Relaxed structures: P42/mnm RuO2(101) on Pnma MgB4(001)

1 cell of RuO2(101) on 1 of MgB4(001), with [010] along [010]; the film is strained by +0.4% and −2.0% in the plane and +0.7% along its normal. The learned potential PET-MAD placed the film on the substrate, for up to three pairs of terminations. DFT then relaxed up to 6 Å on each side of the interface, with the rest of the substrate held and the rest of the film rigid, and the same atoms of each slab alone.

The interface (48 B, 12 Mg, 20 O and 10 Ru atoms), relaxed in r2SCAN+rVV10:
90
Lattice="4.3772 0 0 0 5.4674 0 0 0 48" pbc="T T F"
Mg 1.083 5.264 7.014
B 3.279 1.112 7.093
B 3.281 2.818 7.304
B 0.272 1.961 7.673
B 1.909 1.961 7.671
B 2.429 3.457 8.624
B 4.131 3.457 8.624
Mg 3.282 0.227 9.195
B 1.091 2.44 9.284
B 1.091 4.262 9.281
B 1.091 1.515 10.735
B 1.092 5.162 10.773
Mg 3.286 2.982 10.851
B 2.442 0.724 11.404
B 4.119 0.723 11.404
B 0.254 4.737 12.335
B 1.934 4.737 12.335
Mg 1.094 2.49 12.898
B 3.283 0.286 12.964
B 3.283 3.94 12.998
B 3.283 1.206 14.442
B 3.283 3.02 14.476
Mg 1.094 5.224 14.543
B 0.254 2.004 15.105
B 1.934 2.004 15.105
B 2.443 3.464 16.032
B 4.123 3.464 16.032
Mg 3.283 0.244 16.594
B 1.094 2.448 16.661
B 1.094 4.261 16.695
B 1.094 1.527 18.139
Mg 3.283 2.977 18.239
B 1.094 5.181 18.173
B 2.443 0.73 18.801
B 4.123 0.73 18.801
B 0.254 4.737 19.729
B 1.934 4.737 19.729
Mg 1.094 2.49 20.291
B 3.283 0.286 20.357
B 3.283 3.94 20.391
B 3.283 1.206 21.835
B 3.283 3.02 21.869
Mg 1.094 5.224 21.936
B 0.254 2.004 22.498
B 1.934 2.004 22.498
B 2.447 3.452 23.443
B 4.124 3.46 23.419
Mg 3.297 0.238 23.997
B 1.102 2.439 24.057
B 1.089 4.253 24.095
B 1.121 1.529 25.538
B 1.098 5.173 25.573
Mg 3.485 2.963 25.657
B 2.479 0.724 26.149
B 4.165 0.736 26.211
B 1.959 4.737 27.046
B 0.318 4.749 27.236
B 3.278 0.263 27.666
B 3.281 3.972 27.721
Mg 1.561 2.251 27.95
O 2.93 0.849 28.938
O 2.866 3.461 29.017
Ru 1.719 4.936 29.925
Ru 4.064 2.192 29.982
O 0.88 0.988 30.77
O 0.535 3.726 30.771
O 2.684 5.138 31.642
O 3.075 2.427 31.739
Ru 1.8 1.215 32.496
Ru 3.99 3.962 32.508
O 0.488 0.072 33.326
O 0.907 2.802 33.329
O 2.685 1.412 34.27
O 3.086 4.153 34.266
Ru 3.979 0.245 35.08
Ru 1.792 2.98 35.081
O 0.498 1.804 35.893
O 0.896 4.539 35.893
O 3.104 0.424 36.837
O 2.671 3.162 36.834
Ru 3.961 1.996 37.659
Ru 1.808 4.731 37.658
O 0.912 0.836 38.444
O 0.481 3.571 38.445
O 3.07 2.169 39.411
O 2.7 4.901 39.411
Ru 1.679 1.032 40.194
Ru 4.09 3.765 40.197
O 0.853 2.516 40.955
O 0.539 5.247 40.953

The slab of Pnma MgB4(001) alone (48 B and 12 Mg atoms), relaxed in r2SCAN+rVV10:
60
Lattice="4.3772 0 0 0 5.4674 0 0 0 34.56" pbc="T T F"
Mg 1.083 5.264 6.873
B 3.279 1.112 6.951
B 3.281 2.818 7.163
B 0.272 1.961 7.531
B 1.909 1.961 7.53
B 2.429 3.457 8.483
B 4.131 3.457 8.483
Mg 3.282 0.227 9.053
B 1.091 2.44 9.142
B 1.091 4.262 9.14
B 1.091 1.515 10.594
B 1.092 5.162 10.631
Mg 3.286 2.982 10.71
B 2.442 0.724 11.262
B 4.119 0.723 11.262
B 0.254 4.737 12.194
B 1.934 4.737 12.194
B 3.283 0.286 12.823
Mg 1.094 2.49 12.756
B 3.283 3.94 12.857
B 3.283 1.206 14.301
B 3.283 3.02 14.335
Mg 1.094 5.224 14.401
B 0.254 2.004 14.963
B 1.934 2.004 14.963
B 2.443 3.464 15.891
B 4.123 3.464 15.891
Mg 3.283 0.244 16.453
B 1.094 2.448 16.519
B 1.094 4.261 16.553
B 1.094 1.527 17.997
B 1.094 5.181 18.032
Mg 3.283 2.977 18.098
B 2.443 0.73 18.66
B 4.123 0.73 18.66
B 0.254 4.737 19.587
B 1.934 4.737 19.587
Mg 1.094 2.49 20.149
B 3.283 0.286 20.216
B 3.283 3.94 20.25
B 3.283 1.206 21.694
B 3.283 3.02 21.728
Mg 1.094 5.224 21.794
B 0.254 2.004 22.357
B 1.934 2.004 22.357
B 2.445 3.456 23.289
B 4.122 3.456 23.289
Mg 3.283 0.229 23.836
B 1.094 2.452 23.921
B 1.094 4.266 23.937
B 1.095 1.543 25.409
B 1.095 5.216 25.388
Mg 3.284 2.937 25.505
B 2.438 0.723 26.036
B 4.129 0.723 26.036
B 0.284 4.69 27.021
B 1.906 4.69 27.02
B 3.284 0.065 27.377
B 3.284 3.874 27.602
Mg 1.095 2.514 27.656

The strained slab of P42/mnm RuO2(101) alone (20 O and 10 Ru atoms), relaxed in r2SCAN+rVV10:
30
Lattice="4.3772 0 0 0 5.4674 0 0 0 25.6" pbc="T T F"
O 3.061 0.676 6.932
O 2.749 3.411 6.932
Ru 3.881 2.161 7.686
Ru 1.928 4.895 7.686
O 0.909 1.043 8.465
O 0.524 3.776 8.465
O 3.121 2.389 9.438
O 2.688 5.123 9.438
Ru 1.795 1.228 10.221
Ru 4.014 3.961 10.221
O 0.496 0.077 11.039
O 0.935 2.811 11.04
O 2.693 1.403 11.992
O 3.116 4.136 11.992
Ru 3.998 0.244 12.802
Ru 1.811 2.978 12.803
O 0.517 1.802 13.614
O 0.915 4.537 13.614
O 3.123 0.422 14.558
O 2.691 3.16 14.556
Ru 3.981 1.994 15.38
Ru 1.828 4.729 15.38
O 0.932 0.834 16.166
O 0.5 3.57 16.167
O 3.089 2.167 17.133
O 2.72 4.9 17.133
Ru 1.699 1.031 17.916
Ru 4.11 3.763 17.919
O 0.872 2.515 18.676
O 0.558 5.245 18.675

The interface (48 B, 12 Mg, 20 O and 10 Ru atoms), relaxed in r2SCAN+rVV10:
90
Lattice="4.3772 0 0 0 5.4674 0 0 0 48" pbc="T T F"
B 2.485 3.407 7.064
B 4.073 3.407 7.056
Mg 3.288 0.262 7.345
B 1.09 4.269 7.521
B 1.089 2.529 7.594
B 1.09 1.495 8.953
B 1.091 5.174 9.014
Mg 3.295 2.933 9.198
B 2.442 0.696 9.644
B 4.118 0.695 9.645
B 0.257 4.727 10.586
B 1.931 4.728 10.586
Mg 1.101 2.452 11.134
B 3.281 0.293 11.22
B 3.282 3.953 11.278
B 3.283 1.206 12.706
B 3.283 3.02 12.74
Mg 1.094 5.224 12.806
B 0.254 2.004 13.369
B 1.934 2.004 13.369
B 2.443 3.464 14.296
B 4.123 3.464 14.296
Mg 3.283 0.244 14.858
B 1.094 2.448 14.924
B 1.094 4.261 14.959
B 1.094 1.527 16.402
B 1.094 5.181 16.437
Mg 3.283 2.977 16.503
B 2.443 0.73 17.065
B 4.123 0.73 17.065
B 0.254 4.737 17.993
B 1.934 4.737 17.993
B 3.283 0.286 18.621
Mg 1.094 2.49 18.555
B 3.283 3.94 18.655
B 3.283 1.206 20.099
B 3.283 3.02 20.133
Mg 1.094 5.224 20.2
B 0.254 2.004 20.762
B 1.934 2.004 20.762
B 2.443 3.464 21.689
B 4.123 3.464 21.689
Mg 3.283 0.244 22.251
B 1.094 2.448 22.318
B 1.094 4.261 22.352
B 1.099 1.52 23.781
B 1.094 5.181 23.841
Mg 3.279 3.009 23.909
B 2.447 0.724 24.451
B 4.125 0.733 24.459
B 0.27 4.78 25.447
B 1.932 4.755 25.431
Mg 1.089 2.458 25.89
B 3.271 0.317 26.012
B 3.295 3.972 26.086
B 3.078 1.311 27.414
B 3.271 3.163 27.649
Mg 1.032 4.968 27.909
B 0.277 1.87 28.005
B 1.874 2.176 28.03
O 3.78 4.021 28.744
O 0.189 0.994 29.133
Ru 2.852 0.253 29.738
Ru 0.83 2.845 29.785
O 1.558 4.509 30.494
O 2.172 1.768 30.637
O 3.793 0.225 31.604
O 4.319 3.006 31.619
Ru 2.99 1.869 32.395
Ru 0.791 4.605 32.36
O 1.652 0.729 33.177
O 2.125 3.472 33.179
O 4.302 4.775 34.145
O 3.868 2.04 34.159
Ru 0.8 0.886 34.954
Ru 2.99 3.621 34.955
O 1.696 2.445 35.766
O 2.094 5.18 35.766
O 4.302 1.065 36.71
O 3.87 3.802 36.708
Ru 0.782 2.637 37.532
Ru 3.007 5.371 37.532
O 2.111 1.477 38.318
O 1.679 4.212 38.319
O 3.898 0.075 39.285
O 4.268 2.81 39.285
Ru 2.878 1.673 40.068
Ru 0.912 4.406 40.071
O 1.737 0.42 40.827
O 2.051 3.157 40.828

The slab of Pnma MgB4(001) alone (48 B and 12 Mg atoms), relaxed in r2SCAN+rVV10:
60
Lattice="4.3772 0 0 0 5.4674 0 0 0 34.56" pbc="T T F"
B 2.485 3.407 6.819
B 4.073 3.407 6.811
Mg 3.288 0.262 7.1
B 1.089 2.529 7.349
B 1.09 4.269 7.276
B 1.09 1.495 8.708
B 1.091 5.174 8.769
Mg 3.295 2.933 8.953
B 2.442 0.696 9.399
B 4.118 0.695 9.4
B 0.257 4.727 10.341
B 1.931 4.728 10.341
Mg 1.101 2.452 10.889
B 3.281 0.293 10.974
B 3.282 3.953 11.032
B 3.283 1.206 12.461
B 3.283 3.02 12.495
Mg 1.094 5.224 12.561
B 0.254 2.004 13.123
B 1.934 2.004 13.123
B 2.443 3.464 14.051
B 4.123 3.464 14.051
Mg 3.283 0.244 14.613
B 1.094 2.448 14.679
B 1.094 4.261 14.714
B 1.094 1.527 16.157
B 1.094 5.181 16.192
Mg 3.283 2.977 16.258
B 2.443 0.73 16.82
B 4.123 0.73 16.82
B 0.254 4.737 17.747
B 1.934 4.737 17.747
Mg 1.094 2.49 18.31
B 3.283 0.286 18.376
B 3.283 3.94 18.41
B 3.283 1.206 19.854
B 3.283 3.02 19.888
Mg 1.094 5.224 19.954
B 0.254 2.004 20.517
B 1.934 2.004 20.517
B 2.443 3.464 21.444
B 4.123 3.464 21.444
Mg 3.283 0.244 22.006
B 1.094 2.448 22.073
B 1.094 4.261 22.107
B 1.095 1.525 23.544
B 1.095 5.191 23.585
Mg 3.285 2.972 23.651
B 2.443 0.727 24.224
B 4.124 0.727 24.224
B 0.263 4.77 25.163
B 1.927 4.77 25.163
Mg 1.097 2.571 25.628
B 3.284 0.25 25.797
B 3.284 3.942 25.804
B 3.287 2.819 27.111
B 3.285 1.076 27.392
Mg 1.093 5.217 27.515
B 0.291 1.957 27.678
B 1.902 1.953 27.677
